Relaxed structures: amorphous Sn40Ga23In19Zr18 oxide

A learned potential made each cell by melting and quenching, and DFT then relaxed it at 0 K.

A cell of the glass, with its volume free (Ga9In7O64Sn14Zr6), relaxed in r2SCAN+rVV10:
100
Lattice="10.9192 0 0 0 10.9192 0 0 0 10.9192" pbc="T T T"
O 4.536 7.668 0.033
Zr 7.557 0.961 0.154
O 5.461 1.849 0.196
O 2.689 2.701 0.301
O 9.312 2.068 0.504
O 0.277 4.038 0.479
Ga 4.437 3.361 0.616
O 9.057 10.322 0.592
O 3.9 10.144 0.75
O 4.599 5.283 0.804
Sn 8.973 6.354 0.955
O 0.777 0.706 1.124
O 8.522 4.418 1.221
Ga 1.058 5.755 1.278
O 6.571 10.18 1.283
In 1.973 9.545 1.401
Sn 1.293 2.663 1.762
Sn 4.096 6.898 1.894
O 2.127 7.355 1.86
O 7.873 7.661 1.859
O 7.154 1.947 2.125
Ga 4.992 10.075 2.248
Sn 8.531 9.473 2.268
O 10.477 6.298 2.379
Sn 8.89 2.837 2.47
O 4.548 3.252 2.486
O 2.099 4.492 2.465
O 10.541 9.159 2.775
O 10.711 3.306 2.99
O 4.35 8.533 3.099
O 9.362 0.943 3.305
O 2.272 10.206 3.343
O 4.731 0.418 3.513
Sn 5.731 2.095 3.515
O 4.512 5.767 3.497
In 0.331 0.122 3.647
O 1.753 1.801 3.56
Ga 3.419 4.208 3.734
Ga 0.054 7.482 3.806
O 7.7 9.837 4.034
O 8.61 3.943 4.415
Ga 3.093 0.951 4.494
Ga 10.441 4.339 4.501
O 6.455 7.388 4.56
Ga 3.057 8.944 4.578
O 0.523 5.837 4.696
O 4.098 2.595 4.827
O 1.381 8.259 4.94
O 6.956 1.96 5.013
O 9.672 7.992 5.145
In 8.547 0.529 5.238
Sn 5.095 6.23 5.36
Sn 7.779 8.375 5.5
O 3.42 4.965 5.614
O 3.312 10.475 5.736
O 10.693 0.026 5.784
O 4.003 7.827 5.883
O 0.218 3.682 6.079
Sn 7.627 3.458 6.284
O 6.566 5.239 6.263
O 2.036 1.684 6.431
In 1.398 5.439 6.553
In 0.072 8.821 6.588
O 8.988 1.975 6.694
O 7.779 10.07 6.66
In 3.751 3.13 6.871
Sn 0.055 1.973 7.115
O 5.882 2.873 7.28
O 8.027 7.668 7.403
O 0.294 6.828 7.617
Ga 3.561 8.234 7.596
Zr 2.652 0.108 7.669
O 1.847 9.116 7.712
O 8.427 4.43 7.895
O 2.393 4.255 7.956
Sn 7.308 6.049 8.25
O 3.848 1.534 8.401
O 5.395 6.521 8.375
O 4.25 9.662 8.516
O 0.85 0.687 8.586
O 2.851 6.934 8.601
Sn 8.226 9.568 8.559
O 10.204 9.102 8.669
O 10.698 3.08 8.883
Sn 5.615 2.143 9.116
O 8.935 0.405 9.301
O 6.392 0.201 9.426
Zr 0.916 7.532 9.383
O 4.602 3.932 9.624
O 7.489 2.663 9.748
In 1.613 3.751 9.756
Sn 4.117 5.912 9.821
O 7.058 8.557 9.771
Zr 9.101 3.739 10.048
O 8.165 5.716 10.06
Zr 5.327 9.486 10.23
Zr 10.688 0.011 10.284
O 2.087 5.777 10.515
O 1.063 9.315 10.508
O 10.614 6.71 10.751

A cell of the glass, with its volume free (Ga8In6O65Sn15Zr7), relaxed in r2SCAN+rVV10:
101
Lattice="10.8942 0 0 0 10.8942 0 0 0 10.8942" pbc="T T T"
Sn 2.826 5.737 0.042
O 9.841 6.231 0.103
O 2.715 1.193 0.202
Zr 7.869 1.201 0.284
Sn 0.677 0.948 0.737
O 3.446 3.859 0.668
O 4.43 9.314 0.973
O 8.311 10.12 0.987
O 6.955 4.964 1.097
In 5.546 3.248 1.437
O 9.738 1.417 1.458
O 1.439 5.569 1.522
O 6.771 8.098 1.499
O 10.795 8.116 1.561
In 3.592 0.119 1.881
O 4.075 6.366 1.898
O 6.836 1.527 2.017
O 1.008 2.614 2.149
Sn 10.442 6.114 2.095
O 1.523 10.768 2.195
Ga 2.693 3.251 2.389
O 4.058 2.035 2.516
O 9.363 4.429 2.472
Sn 8.395 8.902 2.546
Zr 4.907 8.105 2.603
O 2.509 8.288 2.599
Ga 0.865 9.168 2.824
O 8.819 7.002 2.997
Zr 7.385 5.424 3.07
Sn 10.164 2.64 3.173
Sn 2.503 6.409 3.177
O 5.844 4.089 3.324
O 9.983 9.822 3.295
O 4.352 9.918 3.62
Ga 7.139 0.873 3.717
O 2.574 4.485 3.801
O 6.187 6.952 3.924
O 7.235 9.852 3.929
O 0.597 6.362 3.953
O 8.817 1.518 4.151
O 0.438 1.328 4.67
O 3.757 7.398 4.659
O 1.167 9.218 4.739
O 5.88 1.694 4.823
O 10.449 3.854 4.848
O 7.727 4.602 4.928
Ga 1.139 4.697 5.075
Zr 10.01 10.705 5.102
Ga 6.113 3.577 5.158
Sn 3.203 9.422 5.21
Ga 5.175 6.476 5.573
O 2.995 0.593 5.686
O 4.779 4.662 5.9
O 9.603 8.581 5.919
Ga 4.806 0.818 5.978
In 7.372 8.951 5.969
O 8.397 0.038 6.217
O 2.105 3.499 6.28
O 5.107 9.852 6.318
Sn 1.301 1.665 6.441
In 8.984 3.869 6.414
O 1.485 5.984 6.422
Zr 0.591 7.89 6.366
O 6.553 7.114 6.685
O 7.086 3.022 6.873
O 2.384 8.824 6.913
O 0.222 10.727 7.024
O 10.447 2.508 7.249
Sn 3.059 4.921 7.388
O 4.149 6.578 7.437
O 5.235 1.209 7.766
O 7.29 9.469 7.994
In 9.206 10.356 8.113
O 2.123 1.379 8.259
O 0.382 8.176 8.326
Sn 6.023 2.948 8.534
O 4.112 3.512 8.473
O 9.277 4.633 8.455
In 1.726 10.141 8.486
Sn 5.48 10.247 8.455
Sn 5.819 6.629 8.593
O 6.542 4.798 9.031
Sn 9.973 2.869 9.158
O 3.616 9.98 9.239
O 2.08 4.737 9.264
O 9.056 1.08 9.381
O 5.544 8.477 9.434
Zr 2.679 2.647 9.746
O 7.494 6.97 9.738
O 9.2 8.976 9.729
O 6.588 10.736 10.147
O 4.443 6.522 10.161
O 0.661 2.559 10.281
Sn 8.167 5.176 10.329
Zr 0.005 8.119 10.343
Ga 3.817 8.438 10.337
O 0.632 10.207 10.344
O 6.085 2.346 10.439
O 2.098 7.637 10.5
Sn 7.327 8.855 10.505
O 8.655 3.247 10.649

A cell of the glass, with its volume free (Ga8In8O64Sn14Zr6), relaxed in r2SCAN+rVV10:
100
Lattice="10.8748 0 0 0 10.8748 0 0 0 10.8748" pbc="T T T"
O 8.687 7.411 0.045
O 3.359 2.426 0.112
O 0.747 3.546 0.316
Sn 8.443 0.634 0.416
O 5.177 10.457 0.413
O 8.42 3.874 0.487
O 5.664 3.993 0.498
O 3.116 8.578 0.597
Sn 1.58 9.733 0.763
Sn 1.369 6.346 1.008
In 4.981 1.54 1.129
O 10.363 5.629 1.137
O 0.385 8.193 1.157
O 3.086 5.286 1.26
Ga 10.178 3.564 1.436
O 9.584 10.025 1.353
O 9.757 1.751 1.667
O 7.212 0.615 2.03
Zr 9.364 7.851 2.017
In 6.819 4.303 2.172
O 1.433 0.113 2.279
In 5.775 9.763 2.374
O 4.123 0.202 2.627
O 7.572 8.596 2.641
O 5.695 2.537 2.819
O 7.942 6.007 2.774
O 2.047 6.994 2.773
O 5.024 7.777 2.848
Sn 10.345 0.25 2.877
Ga 3.771 6.358 2.991
O 10.767 3.951 3.301
O 5.185 5.172 3.443
Ga 6.662 7.168 3.471
O 8.153 3.488 3.556
O 10.202 6.806 3.641
O 2.626 2.518 3.817
Sn 7.304 1.564 3.885
Ga 9.307 5.09 3.902
O 10.638 9.38 3.885
Sn 2.759 0.409 4
O 6.294 10.629 4.334
O 9.084 0.728 4.386
In 4.534 3.335 4.357
In 1.21 7.777 4.481
O 0.734 0.879 4.649
Sn 0.821 2.883 4.729
O 3.246 6.551 4.933
O 2.479 9.505 4.96
O 6.546 7.444 5.322
O 6.252 2.34 5.427
O 8.545 9.192 5.688
Sn 10.363 10.201 5.748
O 3.762 0.872 5.783
O 9.264 5.452 5.777
Ga 4.678 7.287 5.766
O 1.554 4.182 6.012
Sn 6.655 9.666 5.997
O 10.179 3.012 6.16
O 0.047 8.148 6.308
O 4.181 3.518 6.371
In 8.828 7.326 6.462
O 4.787 9.004 6.454
Zr 3.125 10.23 6.975
Zr 10.73 4.853 7.093
O 1.103 10.369 7.133
Zr 5.374 2.009 7.244
Sn 3.103 4.913 7.208
O 4.706 6.151 7.221
O 9.559 0.257 7.294
O 1.534 6.156 7.301
O 6.542 0.158 7.427
Zr 9.344 2.172 7.876
O 7.401 2.638 7.988
O 7.618 8.04 8.049
O 0.738 1.865 8.273
O 10 6.568 8.292
Sn 0.816 7.771 8.273
O 4.198 0.532 8.382
O 2.633 8.629 8.355
Ga 0.114 0.063 8.717
O 9.935 3.995 8.708
In 6.057 6.734 8.721
O 5.079 3.409 8.871
O 2.474 4.067 8.981
O 7.408 5.302 9.22
O 10.468 9.147 9.169
O 5.162 8.549 9.297
Zr 5.782 10.401 9.419
Ga 8.705 8.599 9.514
O 9.584 1.195 9.738
Sn 6.898 3.46 9.802
Ga 3.458 7.793 9.849
O 4.404 6.179 9.893
Sn 1.61 2.326 9.961
O 1.63 6.826 9.956
In 9.304 5.525 10.13
O 7.712 10.012 10.087
O 1.388 0.214 10.203
O 6.699 1.557 10.457
Sn 3.884 4.353 10.476

A cell of the glass, with its volume free (Ga8In6O63Sn14Zr7), relaxed in r2SCAN+rVV10:
98
Lattice="10.7961 0 0 0 10.7961 0 0 0 10.7961" pbc="T T T"
O 6.063 2.537 0.009
O 1.425 5.937 0.044
O 8.062 7.037 0.016
Zr 6.86 0.736 0.098
Sn 2.313 4.116 0.087
O 4.798 8.098 0.088
Sn 10.633 1.635 0.176
O 3.402 2.309 0.279
O 7.606 9.516 0.536
O 1.324 0.49 1.01
O 5.087 10.754 0.955
O 3.917 4.902 1.054
O 9.357 4.827 1.362
O 10.222 7.88 1.376
Sn 5.218 3.435 1.536
Sn 3.352 0.804 1.638
Ga 8.421 8.188 1.558
In 1.056 9.25 1.605
O 6.899 4.544 1.748
Sn 0.167 6.008 1.747
Sn 4.802 8.836 1.885
O 7.559 1.642 2.085
O 10.251 2.044 2.116
O 1.577 4.483 2.242
O 3.038 9.739 2.315
O 1.873 7.289 2.38
Zr 8.642 3.336 2.678
O 5.08 1.849 2.809
Sn 3.187 5.733 2.894
O 4.705 7.071 2.929
O 7.465 7.502 2.929
O 2.686 2.036 3.077
O 5.748 9.718 3.37
O 8.335 9.962 3.449
O 4.682 4.435 3.508
Zr 0.847 2.415 3.64
O 0.269 9.433 3.604
Zr 6.717 0.769 3.743
In 6.406 5.864 3.705
O 10.61 6.366 3.711
O 10.224 3.864 3.903
O 7.587 4.193 4.224
Sn 1.191 7.811 4.343
Ga 7.061 8.769 4.38
O 8.669 1.688 4.509
Sn 9.77 10.69 4.605
In 4.14 2.727 4.724
O 2.374 6.119 4.772
O 0.678 0.895 4.996
O 1.611 3.461 5.222
O 6.187 2.094 5.331
Zr 0.326 5.063 5.288
O 2.628 8.862 5.255
O 6.638 7.247 5.359
O 4.067 0.835 5.619
O 6.85 10.305 5.553
Sn 7.874 3.146 5.979
O 0.207 7.201 6.02
In 2.306 10.772 6.232
O 3.856 3.876 6.428
O 9.565 4.19 6.448
O 9.509 9.971 6.419
In 3.649 7.629 6.533
Zr 5.759 0.541 6.928
O 6.87 4.573 6.995
O 4.937 6.207 7.149
Ga 6.808 6.658 7.139
Ga 2.211 3.473 7.178
O 4.476 9.621 7.218
O 7.789 1.613 7.32
O 0.995 4.863 7.403
Sn 10.194 8.349 7.446
O 8.68 6.79 7.51
O 1.169 9.522 7.578
O 2.247 1.678 7.695
O 5.119 2.168 8.147
Zr 5.13 4.328 8.059
Sn 9.938 5.265 8.17
In 9.144 0.48 8.296
O 6.404 7.985 8.504
O 3.18 7.69 8.614
O 0.073 6.977 8.795
O 9.164 9.283 8.926
O 3.162 3.877 9.027
Ga 3.564 1.813 9.102
O 6.264 10.605 9.083
O 0.215 0.704 9.231
Sn 4.706 9.083 9.161
Ga 1.566 10.268 9.232
O 8.898 4.246 9.432
O 3.346 10.746 9.53
Ga 1.71 7.266 9.598
O 6.021 5.069 9.694
Ga 7.687 8.498 9.695
O 8.758 1.286 10.328
O 0.616 3.31 10.379
O 1.432 8.877 10.418
Sn 7.685 5.111 10.721

A cell of the glass, with its volume free (Ga9In7O66Sn15Zr6), relaxed in r2SCAN+rVV10:
103
Lattice="10.8947 0 0 0 10.8947 0 0 0 10.8947" pbc="T T T"
O 4.234 1.421 0.04
O 8.601 0.607 0.212
Sn 8.102 2.527 0.187
O 7.383 4.392 0.395
O 2.043 2.832 0.692
O 2.309 0.007 0.832
O 10.569 9.923 0.925
In 3.214 4.461 1.022
O 3.499 6.496 0.963
O 3.908 8.955 1.038
O 6.153 10.876 0.995
O 6.412 6.49 1.053
O 9.798 7.191 1.08
O 9.991 2.53 1.247
O 7.728 9.068 1.164
Ga 1.416 9.4 1.286
O 0.894 4.978 1.392
Zr 4.259 0.095 1.607
Ga 9.93 0.632 1.665
Ga 0.37 6.564 2.041
O 7.316 2.65 2.145
Zr 7.961 7.396 2.131
Zr 6.654 4.612 2.383
Sn 4.548 7.474 2.388
O 1.563 7.971 2.409
In 0.617 3.195 2.599
Ga 7.022 10.152 2.579
O 4.595 4.582 2.705
O 0.507 1.124 2.92
O 8.507 5.506 2.927
O 8.652 0.295 3.083
O 5.18 9.307 3.07
O 6.194 6.751 3.419
O 3.346 0.521 3.467
O 6.004 0.642 3.642
O 7.949 8.657 3.772
O 2.05 4.02 3.893
O 0.032 6.545 3.939
Sn 7.589 1.814 4.034
O 3.303 6.998 4.005
O 0.273 9.536 4.058
O 6.874 3.642 4.402
O 10.241 3.551 4.353
Sn 1.455 0.377 4.508
Zr 3.666 4.985 4.545
Sn 1.484 7.97 4.495
Sn 9.458 5.338 4.733
Sn 4.687 10.422 4.773
O 2.707 9.599 5.058
In 9.306 9.979 5.087
Zr 6.868 7.597 5.412
O 8.041 0.789 5.693
O 5.282 5.921 5.735
O 6.046 9.383 5.731
O 2.148 1.846 5.805
O 4.33 3.575 5.801
In 1.05 3.685 5.807
O 7.824 5.7 5.778
O 10.815 0.371 5.881
O 8.807 8.264 6.182
Sn 6.358 4.148 6.345
O 2.368 5.352 6.354
O 10.398 5.404 6.544
O 1.396 8.031 6.522
O 4.056 0.111 6.628
Ga 3.879 1.99 6.726
O 5.834 2.066 6.813
O 8.036 3.3 7.158
O 4.198 8.183 7.182
Sn 2.718 9.486 7.208
O 10.813 2.973 7.36
In 4.13 6.09 7.517
O 6.775 7.589 7.511
Sn 7.382 1.244 7.703
Sn 10.804 1.058 7.781
In 0.969 6.421 7.811
Ga 8.576 7.726 8.024
Sn 9.419 4.406 8.134
O 1.491 10.74 8.112
O 5.65 4.775 8.204
Ga 5.636 8.858 8.202
O 9.044 0.356 8.259
O 3.545 2.207 8.572
O 10.409 7.766 8.561
O 6.414 10.432 8.806
O 8.225 5.932 8.933
O 2.721 6.475 8.988
O 0.174 5.056 9.174
O 3.442 9.672 9.237
O 6.741 2.149 9.537
O 0.708 1.553 9.627
O 9.332 3.119 9.65
O 5.28 7.442 9.62
Ga 4.977 2.673 9.719
O 8.376 8.798 9.653
Zr 2.537 0.773 9.828
Sn 6.402 5.673 9.959
Sn 3.35 7.862 10.284
Sn 10.188 8.444 10.417
In 0.357 3.475 10.493
Ga 7.361 10.22 10.5
O 4.831 4.312 10.582
O 1.335 8.284 10.653

A cell of the glass, with its volume free (Ga7In7O63Sn14Zr7), relaxed in r2SCAN+rVV10:
98
Lattice="10.8147 0 0 0 10.8147 0 0 0 10.8147" pbc="T T T"
Sn 2.54 0.726 0.026
O 7.816 9.738 0.045
O 7.074 6.783 0.17
In 5.016 2.729 0.292
Sn 7.987 3.701 0.44
Ga 8.344 8.022 0.511
Sn 5.833 10.348 0.714
O 2.417 9.644 0.812
O 0.703 4.252 0.901
Ga 5.497 6.436 0.918
O 4.329 0.838 0.998
O 10.597 9.806 1.127
O 1.338 7.158 1.326
O 3.533 3.836 1.403
Zr 10.283 5.954 1.391
O 6.834 2.481 1.503
O 9.409 1.282 1.805
O 1.565 1.402 1.84
O 3.822 6.632 1.758
Ga 1.798 3.209 1.97
O 8.719 4.59 2.114
O 8.884 7.434 2.234
O 4.97 9.063 2.176
O 5.936 5.191 2.293
Zr 2.962 8.447 2.358
O 6.807 10.783 2.422
Sn 0.059 0.169 2.795
Zr 7.922 1.577 3.208
Zr 4.073 4.684 3.327
O 10.759 6.074 3.302
O 2.013 4.128 3.496
O 1.525 9.746 3.516
Sn 7.42 5.047 3.647
O 9.704 9.668 3.893
Sn 5.828 9.853 3.97
O 7.295 3.19 4.237
Zr 9.656 7.682 4.155
O 9.844 1.293 4.29
O 4.552 3.09 4.271
O 3.467 8.43 4.328
O 4.511 0.252 4.639
O 3.151 5.905 4.72
O 7.36 0.259 4.796
O 8.257 6.34 4.841
Sn 1.139 5.386 4.85
O 5.69 5.384 5.011
O 6.046 8.169 5.044
O 10.288 4.26 5.09
O 0.666 7.397 5.187
Sn 1.803 9.049 5.458
Sn 4.39 7.122 5.717
Zr 9.113 10.722 5.745
Sn 5.578 3.43 5.925
O 8.79 8.608 5.98
Ga 4.149 0.391 6.399
O 1.787 4.236 6.443
O 2.334 10.772 6.404
Sn 0.029 3.115 6.542
In 7.327 7.209 6.606
O 0.131 9.619 6.671
O 7.224 2.931 6.786
O 2.907 7.995 6.815
O 10.193 1.27 6.905
O 4.286 2.128 6.958
O 4.655 4.527 7.528
O 5.064 9.963 7.453
O 5.331 7.117 7.556
O 8.037 0.168 7.694
O 10.188 6.744 7.768
Ga 9.742 8.486 7.801
O 1.409 2.235 7.881
Zr 0.96 0.231 7.988
Sn 3.02 3.429 8.02
O 7.461 5.578 7.966
O 9.892 3.829 8.129
O 7.908 8.318 8.419
In 7.485 2.094 8.545
Ga 9.198 5.508 8.592
In 3.737 8.634 8.643
Ga 5.765 5.494 8.712
Sn 6.681 9.865 8.679
O 2.564 10.416 9.114
O 10.54 9.653 9.189
O 1.909 4.547 9.308
O 2.238 7.574 9.663
O 6.306 0.771 9.817
O 3.419 2.322 9.795
In 0.234 3.298 9.814
O 6.475 3.762 9.872
O 5.314 9.04 10.045
O 0.629 1.198 10.087
O 8.913 2.245 10.102
O 4.663 5.785 10.177
O 9.341 4.934 10.407
In 9.488 0.304 10.727
O 9.981 7.394 10.652
Sn 0.828 8.589 10.673
In 2.626 5.783 10.811
